Relaxed point defects in Mg6Zn7 (R-3m)

Each is one defect in a periodic cell, named by the atoms that it adds and removes. Nearby atoms may have rearranged, and its site needn't be the most stable one. Unless it was free, the lattice is the bulk crystal's, which may come from another functional.

One interstitial H atom (HMg18Zn21), relaxed in r2SCAN with the lattice free:
40
Lattice="7.7445 13.2669 0.0082 -15.5278 -17.667 -0.0048 -15.5261 -20.6101 9.6941" pbc="T T T"
Zn -12.935 -13.224 0.03
Mg -5.157 -5.868 0.446
Mg -2.58 -1.454 0.458
Mg 0.007 2.986 0.477
Zn -3.883 -3.658 2.03
Zn -1.286 0.783 2.14
Zn 1.281 5.196 2.143
Zn -12.906 -14.715 2.199
Zn -11.614 -12.487 2.189
Zn -10.337 -10.281 2.18
Zn -9.042 -8.059 2.175
Zn -7.757 -5.863 2.173
Zn -6.45 -3.641 2.157
Mg -5.152 -5.852 3.423
Mg -2.561 -1.435 3.409
Mg 0.016 2.981 3.443
Mg -15.529 -17.632 4.84
Mg -12.959 -13.182 4.838
Mg -10.336 -11.759 4.838
Mg -10.343 -8.805 4.842
Mg -7.726 -7.34 4.841
H -3.265 -2.554 4.84
Mg -12.953 -16.178 4.855
Mg -20.693 -23.505 6.247
Mg -23.271 -27.935 6.251
Mg -18.108 -19.093 6.281
Zn -24.546 -30.147 7.54
Zn -21.975 -25.737 7.544
Zn -16.827 -21.315 7.508
Zn -15.515 -19.094 7.495
Zn -14.231 -16.894 7.538
Zn -12.928 -14.682 7.518
Zn -11.657 -12.475 7.496
Zn -10.356 -10.249 7.492
Zn -19.393 -21.318 7.644
Mg -23.269 -27.944 9.217
Mg -20.699 -23.513 9.213
Mg -18.112 -19.107 9.24
Zn -25.853 -29.431 9.661
Zn -15.52 -20.584 9.677

One interstitial O atom (Mg30OZn35), relaxed in r2SCAN with the lattice free:
66
Lattice="0.0098 2.9798 -9.8382 0.0132 -11.8793 9.8502 -12.8194 1.5431 -19.6471" pbc="T T T"
Zn -12.806 3.007 -27.253
Mg -12.686 1.532 -24.58
Mg -12.785 -1.4 -23.163
Mg -10.218 3.006 -23.157
Zn -11.496 0.781 -21.804
Mg -12.784 -1.434 -20.16
Zn -12.792 1.531 -19.632
Mg -12.788 -4.405 -19.193
Mg -10.226 0.046 -19.181
Zn -11.494 -6.62 -17.468
Zn -10.214 -4.414 -17.49
Zn -11.513 -2.171 -17.535
Zn -8.94 -2.178 -17.494
Zn -7.684 0.041 -17.51
Zn -6.366 2.269 -17.479
Mg -12.788 -4.378 -16.186
Mg -10.219 0.04 -16.179
Mg -12.785 -7.376 -14.751
Mg -10.201 -2.955 -14.765
Mg -7.67 1.52 -14.775
Mg -10.211 -5.9 -14.736
Mg -7.699 -1.426 -14.737
Mg -7.654 -4.406 -13.316
Mg -5.127 0.037 -13.34
Zn -12.799 -8.871 -12.048
Zn -11.517 -6.656 -12.022
Zn -8.926 -6.644 -12.006
Zn -10.224 -4.409 -12.014
Zn -8.964 -2.2 -11.993
Zn -6.386 -2.191 -12.007
Zn -7.688 0.048 -12
Zn -3.828 2.203 -11.809
Mg -5.14 0.017 -10.358
Mg -10.228 -8.866 -10.3
Mg -7.672 -4.412 -10.32
Zn -10.229 -5.909 -9.845
Zn -5.138 -5.898 -9.775
Zn -7.684 -1.439 -9.828
Mg -5.117 -2.95 -9.38
Mg -7.675 -7.391 -9.342
Mg -2.541 1.463 -9.344
Zn -3.851 -0.751 -7.905
Zn -1.241 -0.748 -7.751
Zn -5.108 -7.415 -7.67
Zn -6.409 -5.143 -7.655
Zn -2.55 -2.965 -7.665
Zn -8.942 -9.594 -7.639
Zn -3.814 -5.195 -7.575
Mg -5.124 -2.938 -6.371
Mg -7.663 -7.383 -6.334
Mg -2.521 -1.486 -4.97
Mg -5.115 -8.873 -4.88
Mg -5.177 -5.848 -4.932
Mg -2.55 -4.438 -4.933
O -3.216 0.334 -4.935
Mg -2.549 -7.473 -3.453
Zn -3.839 -5.22 -2.312
Zn -2.559 -2.949 -2.259
Zn -6.375 -9.631 -2.215
Zn -1.24 -5.205 -2.245
Zn -5.123 -7.4 -2.105
Zn -1.271 -0.759 -2.123
Mg -2.539 -7.446 -0.464
Zn -2.533 -4.506 -0.114
Zn -1.266 -8.156 2.194
Mg -2.55 -10.436 3.462

One interstitial F atom (FMg30Zn35), relaxed in r2SCAN with the lattice free:
66
Lattice="-0.0129 3.002 -9.8448 -0.0033 -11.9046 9.876 -12.8222 -1.5758 19.6494" pbc="T T T"
Mg -2.528 1.436 -3.458
Zn -1.281 -0.773 -2.153
Zn -2.547 -4.443 0.046
Mg -2.561 -1.493 0.456
Zn -1.289 -8.18 2.225
Zn -2.568 -5.971 2.231
Zn -3.863 -3.727 2.246
Zn -1.247 -3.735 2.155
Zn -5.126 -1.518 2.16
Zn -6.411 0.71 2.166
Mg -2.522 -1.542 3.423
Mg -2.5 -7.352 4.949
Mg -2.567 -4.438 4.908
Mg -5.192 -3.067 4.921
Mg -5.253 -0.042 4.866
Mg -7.704 -1.546 6.321
Mg -5.139 -6.004 6.357
Zn -1.266 -8.211 7.65
Zn -6.427 -3.785 7.648
Zn -3.832 -3.768 7.615
Zn -5.116 -1.53 7.6
Zn -8.978 0.671 7.636
Zn -2.564 -5.981 7.65
Zn -3.867 -8.211 7.854
Mg -7.693 -1.545 9.325
Mg -2.556 -10.423 9.375
Mg -5.133 -5.995 9.374
Zn -10.255 -3.024 9.826
Zn -5.149 -3.038 9.779
Zn -12.816 1.417 9.812
Mg -5.144 -8.965 10.348
Mg -7.687 -4.52 10.312
Mg -10.249 -0.069 10.294
Zn -3.838 -11.167 11.864
Zn -7.702 -8.987 12.012
Zn -8.982 -6.742 12.005
Zn -6.402 -6.745 11.998
Zn -10.247 -4.528 11.997
Zn -11.537 -2.285 12.005
Zn -8.955 -2.291 11.992
Zn -12.806 -0.075 12.003
Mg -5.136 -8.987 13.34
Mg -7.692 -4.531 13.308
Mg -7.715 -7.512 14.74
Mg -10.256 -3.047 14.723
Mg -12.818 -1.55 14.74
F -3.257 -12.236 14.782
Mg -7.731 -10.45 14.788
Mg -10.231 -5.997 14.765
Mg -10.253 -8.994 16.194
Mg -12.806 -4.547 16.171
Zn -6.392 -11.231 17.485
Zn -7.698 -8.994 17.512
Zn -11.543 -6.776 17.517
Zn -8.962 -6.778 17.493
Zn -10.24 -4.536 17.485
Zn -11.521 -2.329 17.475
Mg -10.247 -9.001 19.198
Mg -12.81 -4.554 19.169
Zn -7.688 -10.493 19.679
Mg -12.809 -7.523 20.151
Zn -11.514 -9.737 21.839
Mg -10.243 -11.97 23.177
Mg -12.8 -7.527 23.156
Mg -12.733 -10.49 24.59
Zn -12.805 -11.991 27.345

One interstitial Cl atom (ClMg30Zn35), relaxed in r2SCAN with the lattice free:
66
Lattice="0.0457 3.0033 -9.9457 -0.0356 -11.9515 9.9639 -12.8171 1.5473 -19.8163" pbc="T T T"
Zn -12.719 3.051 -27.587
Mg -12.705 1.565 -24.744
Mg -12.731 -1.439 -23.288
Mg -10.215 3.023 -23.321
Zn -11.491 0.79 -21.953
Mg -12.782 -1.423 -20.27
Zn -7.65 1.575 -19.761
Mg -12.793 -4.399 -19.284
Mg -10.217 0.064 -19.294
Zn -11.503 -6.643 -17.572
Zn -10.214 -4.433 -17.588
Zn -11.517 -2.189 -17.625
Zn -8.934 -2.184 -17.608
Zn -7.68 0.05 -17.628
Zn -6.342 2.314 -17.528
Mg -12.768 -4.417 -16.26
Mg -10.256 0.026 -16.277
Cl -3.372 3.272 -14.984
Mg -7.858 1.401 -14.928
Mg -12.789 -7.401 -14.803
Mg -10.255 -5.899 -14.782
Mg -10.246 -2.948 -14.85
Mg -7.714 -1.48 -14.79
Mg -5.163 0.035 -13.386
Mg -7.771 -4.366 -13.324
Zn -12.798 -8.899 -12.026
Zn -11.531 -6.691 -12.032
Zn -8.963 -6.677 -12.041
Zn -10.257 -4.424 -11.986
Zn -8.996 -2.191 -11.987
Zn -6.413 -2.179 -12.021
Zn -7.724 0.056 -12.017
Mg -5.158 0.038 -10.402
Mg -10.256 -8.906 -10.316
Mg -7.698 -4.423 -10.318
Zn -12.834 -10.397 -9.842
Zn -10.254 -5.953 -9.839
Zn -5.158 -5.88 -9.798
Mg -5.141 -2.938 -9.384
Mg -2.532 1.497 -9.445
Mg -7.703 -7.418 -9.326
Zn -3.864 -0.712 -7.988
Zn -5.121 -7.424 -7.715
Zn -1.223 -0.702 -7.729
Zn -8.989 -9.646 -7.636
Zn -6.429 -5.169 -7.613
Zn -3.827 -5.167 -7.629
Zn -2.566 -2.914 -7.618
Mg -7.731 -7.412 -6.294
Mg -5.156 -2.94 -6.339
Mg -5.225 -5.908 -4.877
Mg -2.59 -4.586 -4.878
Mg -2.318 -1.821 -4.886
Mg -5.682 -8.979 -4.606
Mg -2.426 -7.292 -3.31
Zn -3.888 -5.216 -2.217
Zn -2.589 -2.943 -2.203
Zn -1.282 -0.726 -2.175
Zn -1.213 -5.156 -2.073
Zn -6.458 -9.688 -2.026
Zn -5.18 -7.418 -2.048
Zn -3.864 -9.695 -1.898
Mg -2.59 -7.448 -0.375
Zn -2.555 -4.498 -0.017
Zn -1.255 -8.08 2.124
Mg -2.364 -10.2 3.41

One interstitial C atom (CMg30Zn35), relaxed in r2SCAN with the lattice free:
66
Lattice="0.0614 2.9357 -9.7662 0.0023 -11.8174 9.7423 -12.7683 1.522 -19.4329" pbc="T T T"
Zn -12.625 2.951 -27.134
Mg -12.691 1.463 -24.323
Mg -10.173 3.008 -22.934
Zn -11.452 0.768 -21.651
Mg -12.724 -1.468 -19.959
Zn -12.744 1.523 -19.531
Zn -7.576 1.538 -19.443
Mg -12.713 -4.435 -19.02
Mg -10.163 0.038 -19.005
Zn -11.382 -6.61 -17.337
Zn -10.123 -4.41 -17.292
Zn -11.435 -2.189 -17.291
Zn -8.853 -2.162 -17.313
Zn -7.581 0.048 -17.294
Zn -6.275 2.287 -17.23
Mg -12.719 -4.458 -16.015
Mg -10.167 0.059 -16.013
Mg -12.69 -7.348 -14.611
Mg -10.138 -5.882 -14.577
Mg -10.204 -2.919 -14.595
Mg -7.716 -1.347 -14.604
Mg -7.569 1.619 -14.572
Mg -7.656 -4.393 -13.122
Mg -5.098 0.088 -13.143
Zn -11.503 -6.617 -11.855
Zn -8.898 -6.603 -11.861
Zn -10.218 -4.369 -11.868
Zn -8.953 -2.16 -11.864
Zn -7.673 0.078 -11.866
Zn -3.795 2.26 -11.914
Zn -6.364 -2.171 -11.781
Mg -10.169 -8.803 -10.201
Mg -5.08 0.035 -10.152
Mg -7.636 -4.383 -10.143
Zn -10.207 -5.865 -9.705
Zn -4.977 -5.934 -9.618
Mg -2.456 1.451 -9.355
Mg -7.604 -7.341 -9.205
Mg -5.051 -2.952 -9.197
Zn -1.147 -0.85 -7.659
Zn -8.887 -9.537 -7.571
Zn -2.496 -3.072 -7.563
Zn -3.759 -0.794 -7.635
Zn -6.356 -5.112 -7.537
Zn -4.957 -7.388 -7.396
Zn -3.718 -5.264 -7.374
Mg -7.657 -7.308 -6.214
Mg -5.096 -2.904 -6.232
C -3.772 -6.658 -5.48
Mg -4.931 -8.621 -4.899
Mg -2.631 -4.669 -4.909
Mg -2.531 -1.606 -4.889
Mg -5.376 -5.717 -4.56
Mg -2.612 -7.338 -3.61
Mg 0.025 -3.004 -3.506
Zn -1.307 -0.736 -2.288
Zn -1.27 -5.215 -2.242
Zn -2.562 -2.939 -2.167
Zn -3.867 -5.144 -2.066
Zn -6.382 -9.555 -2.045
Zn -5.121 -7.341 -1.975
Mg -2.524 -7.393 -0.541
Zn -2.518 -4.469 -0.002
Zn -1.202 -8.167 2.002
Mg -2.228 -10.524 3.34
Zn -0.018 -10.334 7.457

One interstitial B atom (BMg30Zn35), relaxed in r2SCAN with the lattice free:
66
Lattice="0.0692 2.9583 -9.9668 -0.0615 -11.825 9.9673 -12.6584 1.494 -19.8336" pbc="T T T"
Zn -12.585 3.01 -27.711
B -12.307 1.372 -26.328
Mg -10.05 2.99 -23.387
Zn -11.337 0.74 -21.925
Zn -12.63 -7.35 -19.781
Mg -12.645 -4.433 -19.372
Mg -10.036 0.017 -19.415
Zn -11.284 -2.229 -18.005
Zn -10.054 -4.451 -17.724
Zn -8.759 -2.218 -17.688
Zn -7.557 0.001 -17.674
Zn -6.255 2.24 -17.684
Zn -11.37 -6.576 -17.584
Mg -12.675 -4.231 -16.321
Mg -10.21 -0.048 -16.35
Mg -10.318 -2.818 -15.096
Mg -12.666 -7.417 -14.927
Mg -10.15 -5.838 -14.893
Mg -7.638 -1.488 -14.891
Mg -7.574 1.503 -14.941
Mg -7.586 -4.413 -13.482
Mg -5.043 0.01 -13.479
Zn -11.431 -6.636 -12.18
Zn -10.144 -4.404 -12.185
Zn -8.846 -6.64 -12.132
Zn -8.873 -2.218 -12.12
Zn -6.312 -2.217 -12.132
Zn -7.581 0.02 -12.128
Zn -3.765 2.204 -12.093
Zn -12.703 -8.808 -11.908
Mg -10.119 -8.851 -10.392
Mg -7.557 -4.43 -10.445
Mg -5.054 -0.001 -10.432
Zn -10.083 -5.919 -9.995
Zn -7.577 -1.472 -9.919
Mg -7.57 -7.388 -9.415
Mg -5.037 -2.949 -9.414
Mg -2.51 1.477 -9.43
Zn -1.219 -0.724 -7.896
Zn -6.315 -5.147 -7.753
Zn -8.887 -9.614 -7.728
Zn -5.027 -7.393 -7.692
Zn -3.755 -5.171 -7.699
Zn -2.502 -2.963 -7.746
Zn -3.782 -0.738 -7.722
Mg -7.61 -7.382 -6.387
Mg -5.066 -2.951 -6.386
Mg -5.107 -5.881 -4.978
Mg -2.5 -4.441 -4.96
Mg -2.51 -1.476 -5.011
Mg -5.062 -8.86 -4.936
Mg -0.067 0.029 -4.329
Mg -0.002 -2.988 -3.55
Mg -2.582 -7.375 -3.479
Zn -6.377 -9.609 -2.165
Zn -5.107 -7.379 -2.158
Zn -3.842 -5.179 -2.186
Zn -1.264 -5.171 -2.202
Zn -2.565 -2.956 -2.198
Zn -1.307 -0.769 -2.046
Mg 0.007 -2.952 -0.572
Mg -2.564 -7.387 -0.449
Zn -2.573 -4.44 0.003
Zn -5.096 -8.871 0.059
Zn -1.28 -8.087 2.266
Mg -2.468 -10.409 3.593

One interstitial Li atom (LiMg30Zn35), relaxed in r2SCAN with the lattice free:
66
Lattice="-0.0002 3.0186 -10.1195 0.0007 -11.8945 10.1705 -12.7891 -1.5994 20.2203" pbc="T T T"
Zn 0.001 1.539 -7.894
Mg -0.044 0.032 -4.988
Mg -0.003 -2.935 -3.564
Mg -2.599 1.473 -3.546
Zn -1.264 -0.739 -2.189
Zn -2.492 -4.467 -0.04
Zn -5.124 0.167 0.136
Mg -2.508 -1.462 0.562
Zn -3.807 -3.692 1.917
Zn -5.124 -1.438 2.001
Zn -1.282 -8.117 2.29
Zn -2.552 -5.909 2.281
Zn -1.27 -3.688 2.279
Zn -6.421 0.755 2.371
Mg -2.51 -1.465 3.597
Mg -0.015 -5.908 3.651
Mg -5.119 -2.986 4.035
Mg -2.594 -7.406 5.158
Mg -2.682 -4.388 5.182
Mg -5.124 -0.17 5.18
Zn -5.126 -3.005 6.401
Mg -5.124 -5.861 6.586
Mg -7.652 -1.544 6.578
Zn -1.284 -8.188 7.92
Zn -3.857 -8.132 7.857
Zn -2.558 -5.93 7.919
Zn -8.965 0.689 7.872
Zn -0.003 -10.394 7.979
Li -5.125 -1.412 8.207
Zn -6.478 -3.73 8.282
Zn -3.771 -3.731 8.28
Mg -5.125 -5.977 9.58
Mg -2.513 -10.385 9.714
Mg -7.735 -1.509 9.666
Mg -5.124 -8.897 10.698
Mg -7.74 -4.481 10.684
Mg -10.259 -0.047 10.664
Zn -6.441 -6.711 12.041
Zn -7.696 -8.928 12.404
Zn -8.978 -6.707 12.404
Zn -10.25 -4.498 12.351
Zn -11.529 -2.263 12.367
Zn -8.966 -2.261 12.363
Zn -3.827 -11.139 12.54
Mg -5.123 -8.966 13.748
Mg -7.735 -4.485 13.72
Mg -10.25 -3.013 15.162
Mg -7.653 -10.424 15.28
Mg -7.563 -7.404 15.295
Mg -10.203 -6.006 15.256
Mg -10.246 -8.972 16.68
Zn -6.391 -11.15 17.98
Zn -7.69 -8.948 18.04
Zn -11.538 -6.767 18.02
Zn -11.5 -2.329 17.997
Zn -8.985 -6.777 18.055
Zn -10.245 -4.537 18.052
Mg -10.271 -8.986 19.742
Mg -12.767 -4.548 19.717
Zn -7.756 -10.503 20.203
Zn -12.763 -10.46 20.29
Zn -10.273 -6.023 20.262
Mg -12.779 -7.503 20.811
Zn -11.509 -9.719 22.516
Mg -10.232 -11.947 23.896
Mg -12.787 -10.469 25.309

One interstitial He atom (HeMg30Zn35), relaxed in r2SCAN with the lattice free:
66
Lattice="0.0176 3.0014 -9.9244 -0.0438 -11.9101 9.9535 -12.837 -1.5861 19.8459" pbc="T T T"
Zn 0.011 1.54 -7.757
Mg -0.005 0.068 -4.994
Mg -2.554 1.492 -3.543
Zn -1.267 -0.738 -2.137
Zn -5.126 0 0.023
Mg -0.018 -5.927 0.516
Mg -2.561 -1.464 0.461
Zn -3.886 -3.677 1.734
Zn -1.313 -8.102 2.213
Zn -2.621 -5.887 2.237
Zn -5.111 -1.517 2.208
Zn -6.429 0.703 2.212
Zn -1.346 -3.67 2.255
Mg -0.032 -5.904 3.539
Mg -2.531 -1.407 3.481
He -4.017 -3.619 4.083
Mg -2.602 -7.415 4.941
Mg -5.11 -0.033 4.876
Mg -2.432 -4.526 5.245
Mg -5.321 -2.899 5.398
Mg -5.161 -5.956 6.368
Mg -7.759 -1.494 6.446
Zn -3.88 -8.192 7.649
Zn -1.288 -8.215 7.69
Zn -2.568 -5.96 7.728
Zn -3.86 -3.738 7.735
Zn -8.987 0.704 7.729
Zn -6.471 -3.743 7.842
Zn -5.148 -1.47 7.833
Mg -5.183 -5.951 9.33
Mg -2.59 -10.412 9.444
Mg -7.721 -1.525 9.455
Zn -2.498 -7.502 9.823
Mg -5.177 -8.935 10.402
Mg -10.265 -0.041 10.416
Mg -7.724 -4.501 10.457
Zn -3.879 -11.147 12.102
Zn -7.74 -8.982 12.077
Zn -8.994 -6.717 12.133
Zn -6.406 -6.734 12.114
Zn -10.28 -4.512 12.142
Zn -11.594 -2.271 12.109
Zn -9.001 -2.28 12.137
Mg -5.212 -9.007 13.411
Mg -7.693 -4.531 13.48
Mg -7.709 -7.51 14.809
Mg -10.287 -3.027 14.847
Mg -7.746 -10.476 14.92
Mg -10.268 -6.002 14.891
Mg -10.289 -8.982 16.329
Mg -12.793 -4.549 16.344
Zn -6.454 -11.186 17.65
Zn -11.537 -2.308 17.641
Zn -7.743 -8.962 17.651
Zn -11.565 -6.779 17.651
Zn -9.014 -6.763 17.691
Zn -10.285 -4.52 17.699
Mg -10.298 -8.982 19.365
Mg -12.826 -4.54 19.367
Zn -12.851 -10.466 19.874
Zn -7.749 -10.454 19.856
Zn -10.306 -6.028 19.873
Zn -11.568 -9.716 22.047
Mg -10.309 -11.957 23.379
Mg -12.852 -10.464 24.793
Zn -12.859 -11.996 27.583
